Relaxed surfaces of SnGeO4 (Cmmm)

Miller indices refer to the conventional cell with roughly a = 6.4 Å, b = 6.5 Å, c = 3.1 Å. A slab's termination, or an adsorbate's site, needn't be the most stable one. Unless it was free, the lattice is the bulk crystal's, which may come from another functional.

A (010) slab with H added as an adsorbate (6 Ge, 1 H, 24 O and 6 Sn atoms), relaxed in r2SCAN with the first 22 atoms held:
37
Lattice="6.0866 0 0 0 6.4285 0 0 0 23.2239" pbc="T T F"
O 0 0 5.865
O 3.043 0 5.865
Ge 1.522 0 6.9
Ge 4.565 0 6.9
O 1.522 1.942 6.889
O 4.565 1.942 6.889
O 1.522 4.486 6.889
O 4.565 4.486 6.889
Sn 0 3.214 7.18
Sn 3.043 3.214 7.18
O 0 0 8.29
O 3.043 0 8.29
O 0 3.214 9.171
O 3.043 3.214 9.171
Sn 0 0 10.362
Sn 3.043 0 10.362
O 1.522 1.374 10.362
O 4.565 1.374 10.362
Ge 1.522 3.214 10.362
Ge 4.565 3.214 10.362
O 1.522 5.055 10.362
O 4.565 5.055 10.362
O 0 3.218 11.553
O 3.043 3.22 11.586
O 3.043 6.391 12.435
O -0.001 6.419 12.536
Sn 0 3.188 13.532
Sn 3.043 3.221 13.6
O 1.514 1.89 13.821
O 4.572 1.89 13.82
Ge 1.588 6.421 13.755
Ge 4.498 6.421 13.755
O 1.489 4.514 13.901
O 4.597 4.514 13.901
O 3.043 6.419 14.877
O 0 0.073 14.982
H 6.085 5.871 15.709

A (010) slab with H added as an adsorbate (6 Ge, 1 H, 24 O and 6 Sn atoms, net moment 1 μB), relaxed in HSE06+D4 with the first 22 atoms held:
37
Lattice="6.0866 0 0 0 6.4285 0 0 0 23.2239" pbc="T T F"
O 0 0 5.865
O 3.043 0 5.865
Ge 1.522 0 6.9
Ge 4.565 0 6.9
O 1.522 1.942 6.889
O 4.565 1.942 6.889
O 1.522 4.486 6.889
O 4.565 4.486 6.889
Sn 0 3.214 7.18
Sn 3.043 3.214 7.18
O 0 0 8.29
O 3.043 0 8.29
O 0 3.214 9.171
O 3.043 3.214 9.171
Sn 0 0 10.362
Sn 3.043 0 10.362
O 1.522 1.374 10.362
O 4.565 1.374 10.362
Ge 1.522 3.214 10.362
Ge 4.565 3.214 10.362
O 1.522 5.055 10.362
O 4.565 5.055 10.362
O 0 3.222 11.488
O 3.043 3.22 11.605
O 3.043 6.394 12.383
O 0 6.407 12.457
Sn 0 3.194 13.433
O 1.46 1.865 13.668
O 4.627 1.865 13.668
Sn 3.043 3.204 13.749
Ge 1.576 6.42 13.668
Ge 4.51 6.42 13.668
O 1.441 4.537 13.763
O 4.646 4.537 13.763
O 3.043 0 14.776
O 0 0.073 14.896
H 0 5.864 15.613

A (010) slab (6 Ge, 24 O and 6 Sn atoms), relaxed in HSE06+D4 with the first 22 atoms held:
36
Lattice="6.0866 0 0 0 6.4285 0 0 0 23.2239" pbc="T T F"
O 0 0 5.865
O 3.043 0 5.865
Ge 1.522 0 6.9
Ge 4.565 0 6.9
O 1.522 1.942 6.889
O 4.565 1.942 6.889
O 1.522 4.486 6.889
O 4.565 4.486 6.889
Sn 0 3.214 7.18
Sn 3.043 3.214 7.18
O 0 0 8.29
O 3.043 0 8.29
O 0 3.214 9.171
O 3.043 3.214 9.171
Sn 0 0 10.362
Sn 3.043 0 10.362
O 1.522 1.374 10.362
O 4.565 1.374 10.362
Ge 1.522 3.214 10.362
Ge 4.565 3.214 10.362
O 1.522 5.055 10.362
O 4.565 5.055 10.362
O 0 3.214 11.54
O 3.043 3.214 11.54
O 0 0 12.414
O 3.043 0 12.414
Sn 0 3.214 13.516
Sn 3.043 3.214 13.516
Ge 1.522 0 13.792
Ge 4.565 0 13.792
O 1.522 1.948 13.795
O 4.565 1.948 13.795
O 1.522 4.481 13.795
O 4.565 4.481 13.795
O 0 0 14.818
O 3.043 0 14.818

A (010) slab with H added as an adsorbate (6 Ge, 1 H, 24 O and 6 Sn atoms), relaxed in HSE06+D4 with the first 22 atoms held:
37
Lattice="6.0866 0 0 0 6.4285 0 0 0 23.2239" pbc="T T F"
O 0 0 5.865
O 3.043 0 5.865
Ge 1.522 0 6.9
Ge 4.565 0 6.9
O 1.522 1.942 6.889
O 4.565 1.942 6.889
O 1.522 4.486 6.889
O 4.565 4.486 6.889
Sn 0 3.214 7.18
Sn 3.043 3.214 7.18
O 0 0 8.29
O 3.043 0 8.29
O 0 3.214 9.171
O 3.043 3.214 9.171
Sn 0 0 10.362
Sn 3.043 0 10.362
O 1.522 1.374 10.362
O 4.565 1.374 10.362
Ge 1.522 3.214 10.362
Ge 4.565 3.214 10.362
O 1.522 5.055 10.362
O 4.565 5.055 10.362
O 0 3.218 11.541
O 3.043 3.22 11.571
O 3.043 6.395 12.413
O 0 6.419 12.512
Sn 0 3.188 13.51
Sn 3.043 3.221 13.572
Ge 1.589 6.422 13.72
Ge 4.497 6.422 13.72
O 1.515 1.894 13.78
O 4.571 1.894 13.78
O 1.492 4.512 13.856
O 4.595 4.512 13.856
O 3.043 6.422 14.835
O 0 0.069 14.939
H 0 5.878 15.673
